Relaxed surfaces of Rh16BGe15 (Pm)

Miller indices refer to the conventional cell with roughly a = 11.2 Å, b = 6.6 Å, c = 6.4 Å, beta = 90.0°. A slab's termination, or an adsorbate's site, needn't be the most stable one. Unless it was free, the lattice is the bulk crystal's, which may come from another functional.

A (021) slab (3 B, 45 Ge and 48 Rh atoms), relaxed in r2SCAN with the first 32 atoms held:
96
Lattice="11.2212 0 0 0.0306 14.318 0 0 0 22.2896" pbc="T T F"
Ge 10.124 9.473 10.149
B 9.894 2.323 10.154
Ge 4.579 2.392 10.19
Ge 3.917 5.984 10.188
Ge 9.54 5.972 10.219
Ge 4.553 9.549 10.19
Ge 3.933 13.135 10.203
Ge 9.555 13.154 10.176
Rh 11.202 0.622 10.889
Rh 5.66 0.331 11.008
Rh 8.499 3.828 10.959
Rh 2.803 3.91 11.003
Rh 5.676 7.494 11.001
Rh 2.813 11.087 11.013
Rh 8.468 11.075 11.007
Rh 8.501 0.941 11.139
Rh 2.82 0.854 11.243
Rh 11.2 4.295 11.209
Rh 5.608 4.42 11.276
Rh 11.217 7.557 11.309
Rh 2.835 7.979 11.306
Rh 5.655 11.598 11.286
Rh 11.223 11.617 11.297
Rh 8.516 7.941 11.435
Ge 1.138 2.393 12.141
Ge 6.726 2.366 12.094
Ge 1.727 5.889 12.063
Ge 7.347 5.879 12.057
Ge 6.741 9.526 12.092
Ge 1.154 9.58 12.089
Ge 1.672 13.194 12.141
Ge 7.428 13.161 12.123
Ge 3.854 0.575 7.421
Ge 3.895 7.768 7.443
Ge 9.504 7.831 7.379
Ge 4.622 11.291 7.391
Ge 9.562 0.558 7.496
Ge 4.562 4.174 7.468
Ge 10.188 4.15 7.552
B 10.034 11.33 7.906
Rh 5.651 2.096 8.039
Rh 2.807 5.73 8.041
Rh 11.222 9.507 7.998
Rh 8.426 5.708 8.074
Rh 5.706 9.235 8.087
Rh 8.482 12.747 8.054
Rh 2.802 12.799 8.067
Rh 8.55 9.881 8.246
Rh 11.13 13.151 8.229
Rh 5.561 13.34 8.245
Rh 2.879 2.608 8.33
Rh 5.586 6.212 8.307
Rh 11.158 6.294 8.302
Rh 2.915 9.799 8.282
Rh 8.537 2.55 8.469
Rh 11.213 2.179 8.565
Ge 1.693 0.477 9.023
Ge 7.271 0.501 9.004
Ge 6.759 4.132 9.063
Ge 1.193 4.262 9.057
Ge 1.64 7.812 9.107
Ge 7.394 7.75 9.118
Ge 1.169 11.292 9.142
Ge 6.741 11.305 9.083
Ge 4.49 0.686 13.228
Ge 10.117 0.671 13.164
Ge 9.541 4.238 13.183
Ge 3.933 4.262 13.239
Ge 4.554 7.85 13.234
B 9.981 7.891 13.19
Ge 3.956 11.423 13.243
Ge 9.533 11.438 13.216
Rh 0.063 5.824 13.82
Rh 8.462 9.292 13.936
Rh 2.739 2.203 14.033
Rh 8.366 2.186 13.979
Rh 5.74 5.777 13.971
Rh 8.588 6.433 14.013
Rh 2.759 9.339 13.996
Rh 5.729 12.943 14.005
Rh 11.165 9.835 14.107
Rh 0.078 12.94 14.056
Rh 11.188 2.727 14.226
Rh 5.615 2.751 14.206
Rh 2.841 6.328 14.169
Rh 5.64 9.888 14.224
Rh 2.852 13.457 14.24
Rh 8.496 13.483 14.254
Ge 0.963 7.803 14.711
Ge 1.712 4.293 14.815
Ge 7.451 4.285 14.813
Ge 6.74 7.807 14.835
Ge 1.741 11.355 14.808
Ge 7.421 11.376 14.832
Ge 1.039 0.665 14.894
Ge 6.656 0.679 14.87

A (021) slab (3 B, 45 Ge and 48 Rh atoms), relaxed in r2SCAN with the first 47 atoms held:
96
Lattice="11.2212 0 0 0.0306 14.318 0 0 0 22.2896" pbc="T T F"
Ge 9.504 7.831 6.129
Ge 4.622 11.291 6.141
Ge 3.854 0.575 6.171
Ge 9.562 0.558 6.246
Ge 4.562 4.174 6.218
Ge 3.895 7.768 6.193
Ge 10.188 4.15 6.302
Rh 11.222 9.507 6.748
B 10.034 11.33 6.656
Rh 5.651 2.096 6.789
Rh 2.807 5.73 6.791
Rh 8.426 5.708 6.824
Rh 5.706 9.235 6.837
Rh 8.482 12.747 6.804
Rh 2.802 12.799 6.817
Rh 2.915 9.799 7.032
Rh 8.55 9.881 6.996
Rh 11.13 13.151 6.979
Rh 5.561 13.34 6.995
Rh 2.879 2.608 7.08
Rh 5.586 6.212 7.057
Rh 11.158 6.294 7.052
Rh 8.537 2.55 7.219
Rh 11.213 2.179 7.315
Ge 1.693 0.477 7.773
Ge 7.271 0.501 7.754
Ge 6.759 4.132 7.813
Ge 1.193 4.262 7.807
Ge 6.741 11.305 7.833
Ge 1.64 7.812 7.857
Ge 7.394 7.75 7.868
Ge 1.169 11.292 7.892
B 9.894 2.323 8.904
Ge 4.579 2.392 8.94
Ge 3.917 5.984 8.938
Ge 4.553 9.549 8.94
Ge 10.124 9.473 8.899
Ge 9.555 13.154 8.926
Ge 9.54 5.972 8.969
Ge 3.933 13.135 8.953
Rh 11.202 0.622 9.639
Rh 8.499 3.828 9.709
Rh 5.66 0.331 9.758
Rh 2.803 3.91 9.753
Rh 5.676 7.494 9.751
Rh 2.813 11.087 9.763
Rh 8.468 11.075 9.757
Rh 8.485 0.912 9.843
Rh 11.181 4.095 9.846
Rh 2.83 0.832 9.965
Rh 5.607 4.398 9.973
Rh 2.826 7.961 10.002
Rh 5.635 11.57 10.015
Rh 11.231 11.569 10.037
Rh 11.167 7.572 10.196
Rh 8.493 7.935 10.16
Ge 1.673 5.859 10.72
Ge 6.728 2.351 10.821
Ge 7.321 5.869 10.782
Ge 1.222 9.577 10.837
Ge 7.365 13.138 10.828
Ge 1.665 13.177 10.845
Ge 6.734 9.519 10.851
Ge 1.198 2.355 10.951
Ge 10.117 0.647 11.901
Ge 9.535 4.198 11.914
Ge 4.481 0.657 11.982
Ge 3.92 4.222 11.981
Ge 4.551 7.827 11.98
B 9.939 7.848 11.965
Ge 3.947 11.383 12.003
Ge 9.517 11.405 11.962
Rh 0.055 5.759 12.518
Rh 8.359 2.152 12.709
Rh 5.725 5.743 12.693
Rh 8.443 9.258 12.695
Rh 5.712 12.912 12.745
Rh 2.747 2.165 12.836
Rh 2.819 6.295 12.844
Rh 8.564 6.389 12.758
Rh 2.756 9.298 12.765
Rh 11.159 9.785 12.804
Rh 0.067 12.906 12.775
Rh 5.61 2.723 12.944
Rh 11.182 2.693 12.989
Rh 5.631 9.856 12.99
Rh 2.833 13.42 12.964
Rh 8.477 13.457 12.952
Ge 0.949 7.746 13.423
Ge 7.44 4.25 13.539
Ge 1.716 11.32 13.533
Ge 1.026 0.622 13.646
Ge 6.65 0.649 13.6
Ge 1.709 4.271 13.556
Ge 6.727 7.769 13.581
Ge 7.412 11.356 13.569

A (021) slab with H2O added as an adsorbate (3 B, 45 Ge, 2 H, 1 O and 48 Rh atoms), relaxed in r2SCAN with the first 47 atoms held:
99
Lattice="11.2212 0 0 0.0306 14.318 0 0 0 22.2896" pbc="T T F"
Ge 9.504 7.831 6.129
Ge 4.622 11.291 6.141
Ge 3.854 0.575 6.171
Ge 9.562 0.558 6.246
Ge 4.562 4.174 6.218
Ge 3.895 7.768 6.193
Ge 10.188 4.15 6.302
Rh 11.222 9.507 6.748
B 10.034 11.33 6.656
Rh 5.651 2.096 6.789
Rh 2.807 5.73 6.791
Rh 8.426 5.708 6.824
Rh 5.706 9.235 6.837
Rh 8.482 12.747 6.804
Rh 2.802 12.799 6.817
Rh 2.915 9.799 7.032
Rh 8.55 9.881 6.996
Rh 11.13 13.151 6.979
Rh 5.561 13.34 6.995
Rh 2.879 2.608 7.08
Rh 5.586 6.212 7.057
Rh 11.158 6.294 7.052
Rh 8.537 2.55 7.219
Rh 11.213 2.179 7.315
Ge 1.693 0.477 7.773
Ge 7.271 0.501 7.754
Ge 6.759 4.132 7.813
Ge 1.193 4.262 7.807
Ge 6.741 11.305 7.833
Ge 1.64 7.812 7.857
Ge 7.394 7.75 7.868
Ge 1.169 11.292 7.892
B 9.894 2.323 8.904
Ge 4.579 2.392 8.94
Ge 3.917 5.984 8.938
Ge 4.553 9.549 8.94
Ge 10.124 9.473 8.899
Ge 9.555 13.154 8.926
Ge 9.54 5.972 8.969
Ge 3.933 13.135 8.953
Rh 11.202 0.622 9.639
Rh 8.499 3.828 9.709
Rh 5.66 0.331 9.758
Rh 2.803 3.91 9.753
Rh 5.676 7.494 9.751
Rh 2.813 11.087 9.763
Rh 8.468 11.075 9.757
Rh 8.486 0.912 9.843
Rh 11.185 4.104 9.849
Rh 2.83 0.832 9.967
Rh 5.609 4.398 9.975
Rh 2.827 7.959 9.997
Rh 5.637 11.58 10.003
Rh 11.236 11.571 10.036
Rh 11.164 7.563 10.19
Rh 8.483 7.948 10.162
Ge 1.684 5.86 10.726
Ge 6.727 2.35 10.818
Ge 7.324 5.873 10.777
Ge 1.218 9.571 10.816
Ge 7.375 13.139 10.815
Ge 1.679 13.174 10.846
Ge 6.695 9.527 10.907
Ge 1.198 2.358 10.953
Ge 10.132 0.649 11.899
Ge 9.547 4.183 11.914
B 9.934 7.85 11.949
Ge 4.484 0.655 11.981
Ge 3.924 4.22 11.979
Ge 4.567 7.826 11.978
Ge 3.976 11.365 11.985
Ge 9.527 11.407 11.95
Rh 0.064 5.748 12.522
Rh 8.361 2.141 12.709
Rh 5.733 5.744 12.696
Rh 2.761 9.291 12.746
Rh 8.448 9.255 12.707
Rh 5.724 12.908 12.731
Rh 2.753 2.159 12.839
Rh 8.577 6.379 12.752
Rh 11.163 9.782 12.786
Rh 0.08 12.901 12.772
Rh 5.612 2.718 12.945
Rh 2.828 6.295 12.855
Rh 8.486 13.466 12.94
Rh 11.19 2.683 13.001
Rh 2.855 13.404 12.976
Rh 5.636 9.843 13.109
Ge 0.948 7.742 13.415
Ge 7.445 4.241 13.529
Ge 1.72 11.309 13.518
Ge 6.649 0.642 13.612
Ge 1.715 4.268 13.56
Ge 6.76 7.745 13.599
Ge 7.449 11.361 13.561
Ge 1.041 0.61 13.652
H 3.902 9.846 15.259
H 4.556 11.223 15.265
O 4.755 10.284 15.387

A (021) slab with NH3 added as an adsorbate (3 B, 45 Ge, 3 H, 1 N and 48 Rh atoms), relaxed in r2SCAN with the first 47 atoms held:
100
Lattice="11.2212 0 0 0.0306 14.318 0 0 0 22.2896" pbc="T T F"
Ge 9.504 7.831 6.129
Ge 4.622 11.291 6.141
Ge 3.854 0.575 6.171
Ge 9.562 0.558 6.246
Ge 4.562 4.174 6.218
Ge 3.895 7.768 6.193
Ge 10.188 4.15 6.302
Rh 11.222 9.507 6.748
B 10.034 11.33 6.656
Rh 5.651 2.096 6.789
Rh 2.807 5.73 6.791
Rh 8.426 5.708 6.824
Rh 5.706 9.235 6.837
Rh 8.482 12.747 6.804
Rh 2.802 12.799 6.817
Rh 2.915 9.799 7.032
Rh 8.55 9.881 6.996
Rh 11.13 13.151 6.979
Rh 5.561 13.34 6.995
Rh 2.879 2.608 7.08
Rh 5.586 6.212 7.057
Rh 11.158 6.294 7.052
Rh 8.537 2.55 7.219
Rh 11.213 2.179 7.315
Ge 1.693 0.477 7.773
Ge 7.271 0.501 7.754
Ge 6.759 4.132 7.813
Ge 1.193 4.262 7.807
Ge 6.741 11.305 7.833
Ge 1.64 7.812 7.857
Ge 7.394 7.75 7.868
Ge 1.169 11.292 7.892
B 9.894 2.323 8.904
Ge 4.579 2.392 8.94
Ge 3.917 5.984 8.938
Ge 4.553 9.549 8.94
Ge 10.124 9.473 8.899
Ge 9.555 13.154 8.926
Ge 9.54 5.972 8.969
Ge 3.933 13.135 8.953
Rh 11.202 0.622 9.639
Rh 8.499 3.828 9.709
Rh 5.66 0.331 9.758
Rh 2.803 3.91 9.753
Rh 5.676 7.494 9.751
Rh 2.813 11.087 9.763
Rh 8.468 11.075 9.757
Rh 8.484 0.91 9.847
Rh 11.18 4.086 9.845
Rh 2.832 0.831 9.966
Rh 5.608 4.396 9.975
Rh 2.834 7.955 9.998
Rh 5.634 11.566 10.016
Rh 11.229 11.568 10.04
Rh 11.165 7.57 10.166
Rh 8.493 7.932 10.152
Ge 1.666 5.859 10.702
Ge 6.726 2.351 10.821
Ge 7.32 5.873 10.783
Ge 6.742 9.515 10.849
Ge 1.234 9.566 10.811
Ge 7.359 13.137 10.829
Ge 1.667 13.176 10.846
Ge 1.201 2.354 10.952
Ge 10.117 0.655 11.902
Ge 9.53 4.199 11.912
Ge 4.477 0.659 11.985
Ge 3.91 4.23 11.988
Ge 4.552 7.837 11.986
B 9.991 7.833 12.031
Ge 3.941 11.383 12.008
Ge 9.51 11.414 11.961
Rh 0.039 5.777 12.483
Rh 8.356 2.154 12.713
Rh 5.718 5.748 12.691
Rh 8.448 9.253 12.705
Rh 11.154 9.783 12.745
Rh 2.746 2.175 12.842
Rh 2.807 6.312 12.823
Rh 8.562 6.387 12.768
Rh 2.747 9.301 12.763
Rh 0.065 12.909 12.775
Rh 5.71 12.911 12.75
Rh 5.605 2.727 12.942
Rh 8.475 13.463 12.949
Rh 11.183 2.706 12.988
Rh 5.633 9.861 12.982
Rh 2.831 13.421 12.968
Ge 7.435 4.254 13.536
Ge 0.937 7.75 13.486
Ge 1.705 11.315 13.533
Ge 1.019 0.63 13.641
Ge 6.644 0.651 13.598
Ge 1.698 4.295 13.556
Ge 6.727 7.771 13.59
Ge 7.419 11.354 13.57
N 0.314 7.604 15.537
H 10.523 7.698 15.512
H 0.549 6.697 15.927
H 0.701 8.34 16.119
